Relaxed crystal structures

NaGdCu2F8 (I422), relaxed in r2SCAN:
{"group": "I422", "cell": {"a": 5.396, "c": 10.324}, "sites": [["Na", "2a", 0, 0, 0], ["Gd", "2b", 0, 0, 0.5], ["Cu", "4d", 0, 0.5, 0.25], ["F", "16k", 0.171, 0.3148, 0.6227]]}

Na7Cu2F11 (P-1), relaxed in r2SCAN:
{"group": "P-1", "cell": {"a": 3.291, "b": 8.316, "c": 12.029, "alpha": 123.78, "beta": 99.19, "gamma": 92.18}, "sites": [["Cu", "2i", 0.2916, 0.0952, 0.1347], ["Na", "2i", -0.1798, -0.3077, 0.0969], ["Na", "2i", 0.3563, 0.5484, 0.3045], ["Na", "2i", -0.0647, 0.2722, 0.408], ["Na", "1f", 0.5, 0, 0.5], ["F", "2i", -0.1981, -0.1055, 0.0239], ["F", "2i", 0.7703, 0.2902, 0.2253], ["F", "2i", 0.3397, 0.0431, 0.2682], ["F", "2i", 0.324, 0.5564, 0.1276], ["F", "2i", -0.0511, -0.2245, 0.4294], ["F", "1h", 0.5, 0.5, 0.5]]}

CsCuF3 (Cmcm), relaxed in r2SCAN:
{"group": "Cmcm", "cell": {"a": 6.104, "b": 11.139, "c": 5.241}, "sites": [["Cs", "4c", 0, 0.3219, 0.25], ["Cu", "4a", 0, 0, 0], ["F", "4c", 0, 0.8402, 0.25], ["F", "8g", 0.2119, 0.0575, 0.25]]}

CsCuF3 (I4/mcm), relaxed in r2SCAN:
{"group": "I4/mcm", "cell": {"a": 6.446, "c": 7.875}, "sites": [["Cs", "4a", 0, 0, 0.25], ["Cu", "4d", 0, 0.5, 0], ["F", "4b", 0, 0.5, 0.25], ["F", "8h", 0.203, 0.703, 0]]}

CsCuF3 (I4/mcm), relaxed in HSE06:
{"group": "I4/mcm", "cell": {"a": 6.588, "c": 7.904}, "sites": [["Cs", "4a", 0, 0, 0.25], ["Cu", "4d", 0, 0.5, 0], ["F", "4b", 0, 0.5, 0.25], ["F", "8h", 0.199, 0.699, 0]]}
